Relaxed surfaces of Cu2GeBeS4 (I-4)

Miller indices refer to the conventional cell with roughly a = 5.2 Å, c = 10.1 Å. A slab's termination, or an adsorbate's site, needn't be the most stable one. Unless it was free, the lattice is the bulk crystal's, which may come from another functional.

A (101) slab (3 Be, 6 Cu, 3 Ge and 12 S atoms), relaxed in r2SCAN with the first 8 atoms held:
24
Lattice="5.2097 0 0 -2.6049 5.6812 0 0 0 27.4" pbc="T T F"
Cu 2.605 3.293 11.7
S 1.216 1.548 12.203
Cu 0 5.536 12.857
S -1.357 3.828 13.539
Ge 0 2.098 14.015
S 3.994 0.303 14.616
Be 2.605 4.342 15.172
S 1.357 2.713 15.7
S 0.923 3.839 7.363
Cu 2.529 5.13 7.791
Cu 2.352 2.566 8.544
S 1.319 0.576 8.917
Ge 0.075 4.476 9.358
S -1.193 2.705 9.98
Be 0.01 1.046 10.579
S 1.367 5.108 11.085
Cu 2.573 0.879 16.34
S -1.413 4.819 16.819
Cu 0.05 3.191 17.548
S 3.904 1.434 18.083
Ge 2.612 5.343 18.707
Be 2.284 1.803 19.261
S 1.369 3.62 19.344
S 1.337 0.351 20.267

A (110) slab (6 Be, 12 Cu, 6 Ge and 24 S atoms), relaxed in r2SCAN:
48
Lattice="7.3677 0 0 0 10.0977 0 0 0 25.1915" pbc="T T F"
S 1.444 6.551 7.068
S 4.229 0.612 7.631
Cu 2.692 4.962 7.697
Ge 6.75 5.803 7.856
S 6.981 3.539 8.559
Be 1.9 7.812 8.728
S 3.815 8.962 8.806
Be 5.176 2.046 8.89
S 0.14 8.95 8.892
S 3.686 3.636 9.006
Cu 5.654 7.639 9.049
Cu 1.578 2.885 9.241
Cu 0.01 4.957 10.415
S 1.853 6.453 10.545
S 1.811 1.285 10.843
S 5.517 1.264 10.781
Ge 3.633 5.073 10.769
Cu 3.65 9.993 10.812
Ge 7.346 10.076 10.796
S 5.507 6.325 10.897
Be 1.83 2.512 12.549
S 3.589 3.692 12.539
S 0.121 3.757 12.519
Cu 1.8 7.587 12.52
Be 5.537 7.561 12.642
Cu 5.567 2.538 12.672
S 3.779 8.741 12.653
S 7.247 8.805 12.673
S 1.861 1.276 14.294
S 5.557 6.334 14.349
Ge 3.735 0.024 14.423
Cu 3.718 4.944 14.379
Ge 0.022 5.027 14.395
S 1.85 6.313 14.41
S 5.515 1.404 14.646
Cu 7.357 10.006 14.776
Cu 5.79 7.934 15.951
Cu 1.714 2.591 16.143
S 3.682 8.685 16.185
S 7.228 3.901 16.3
Be 2.192 7.095 16.301
S 3.552 3.913 16.386
Be 5.468 2.763 16.464
S 0.387 8.588 16.633
Ge 0.617 0.754 17.336
Cu 4.675 10.01 17.495
S 3.139 5.661 17.56
S 5.924 1.502 18.124

A (101) slab (6 Be, 12 Cu, 6 Ge and 24 S atoms), relaxed in r2SCAN with the first 18 atoms held:
48
Lattice="6.2499 0 0 -1.9073 9.4714 0 0 0 28.0295" pbc="T T F"
Cu 4.079 0.996 11.7
Cu 0 5.731 11.7
S 3.072 2.985 12.203
S -1.007 7.721 12.203
Cu 0.954 2.428 12.857
Cu 3.125 7.164 12.857
S -0.033 4.374 13.539
S 2.138 9.11 13.539
Ge 4.079 3.861 14.015
Ge 0 8.597 14.015
S 0.782 0.979 14.616
S 2.954 5.714 14.616
Be 5.032 0.558 15.172
Be 0.954 5.294 15.172
S 4.072 2.371 15.7
S -0.007 7.107 15.7
Cu 1.907 1.991 16.33
Cu 4.079 6.727 16.33
S 5.24 2.316 7.45
S 1.263 6.764 7.48
Cu 5.738 0.316 7.861
Cu -0.567 6.304 8.602
Cu 3.442 1.635 8.651
S 2.131 3.447 8.868
S 4.291 8.036 8.958
Ge 0.033 2.899 9.332
Ge 2.086 7.5 9.297
S 5.107 4.712 10.021
S 1.038 9.425 9.999
Be 3.078 4.318 10.497
Be -0.967 9.076 10.526
S -0.008 1.4 11.076
S 2.164 6.108 11.108
S 0.843 3.937 16.82
S 3.094 8.733 16.876
Cu 4.996 3.367 17.541
Cu 1.015 8.073 17.526
S 1.917 0.577 18.122
S 3.938 5.331 18.124
Ge 5.986 0.267 18.632
Ge 1.813 4.703 18.662
Be 2.896 1.911 19.283
S 0.62 6.553 19.281
Be 4.839 6.64 19.324
S 4.917 2.042 19.413
Cu 2.202 7.708 20.039
S 1.938 3.329 20.329
S 4.216 8.263 20.384

A (112) slab (4 Be, 8 Cu, 4 Ge and 16 S atoms), relaxed in r2SCAN with the first 16 atoms held:
32
Lattice="6.2499 0 0 0 7.3677 0 0 0 23.9263" pbc="T T F"
S 0.901 1.864 10.046
S 4.046 3.784 10.212
S 0.782 5.503 10.208
S 4.072 7.267 10.176
Cu 1.907 0 10.905
Cu 5.032 1.842 10.905
Ge 1.907 3.684 10.905
Be 5.032 5.526 10.905
S 4.979 5.548 13.022
S 1.874 0.1 13.188
S 4.861 1.82 13.184
S 1.901 3.584 13.152
Ge 5.986 0 13.88
Be 2.861 1.842 13.88
Cu 5.986 3.684 13.88
Cu 2.861 5.526 13.88
S 3.071 5.579 7.046
S 6.197 0.121 7.205
S 2.973 1.852 7.202
S 0.029 3.594 7.2
Cu 4.165 3.742 7.818
Cu 0.929 5.513 7.835
Ge 4.059 0.022 7.881
Be 0.938 1.884 7.889
S 2.853 1.824 15.975
S 5.818 3.721 16.233
S 2.652 5.334 16.204
S 5.968 7.196 16.153
Cu 0.682 1.847 16.3
Be 0.667 5.373 16.295
Cu 3.75 7.205 16.259
Ge 3.704 3.542 17.361

A (213) slab (6 Be, 12 Cu, 6 Ge and 24 S atoms), relaxed in r2SCAN with the first 18 atoms held:
48
Lattice="6.2499 0 0 2.1713 11.4452 0 0 0 25.4996" pbc="T T F"
Be 7.204 8.119 10.767
S 0.901 0.476 10.901
Cu 4.079 9.898 11.246
S 4.046 2.286 11.561
Cu 5.032 0.231 11.725
S 0.782 3.948 12.004
Ge 1.907 2.01 12.204
S 4.072 5.659 12.432
Be 5.032 3.788 12.683
S 7.15 7.59 12.817
Cu 1.907 5.567 13.161
S 4.046 9.401 13.477
Cu 5.032 7.345 13.64
S 7.032 11.062 13.92
Ge 1.907 9.124 14.119
S 1.901 1.328 14.348
Be 5.032 10.902 14.598
S 4.979 3.259 14.733
S 5.288 9.445 6.855
S 2.178 11.041 7.672
Cu 5.762 7.77 8.039
S 3.009 1.274 8.165
Cu 3.482 9.289 8.191
Ge 6.307 10.815 8.32
S 6.297 2.875 8.527
Be 0.971 1.09 8.822
S 3.079 4.812 8.901
Cu 4.217 2.874 9.257
Cu 1.001 4.444 9.728
S 6.204 6.531 9.704
S 2.939 8.253 10.079
Ge 4.001 6.248 10.261
S 6.253 10.002 10.494
Cu 5.975 1.204 15.195
S 1.848 4.968 15.349
Cu 2.904 2.916 15.655
S 4.849 6.675 15.875
Be 2.834 6.585 15.965
Ge 5.963 4.714 16.129
S 1.926 8.39 16.286
Cu 5.966 8.456 16.45
S 5.04 10.425 16.629
Cu 2.866 10.328 16.954
S 5.877 0.716 17.439
S 2.739 2.429 17.848
Be 0.738 2.361 17.866
S 6.016 4.127 18.185
Ge 3.675 0.398 18.416
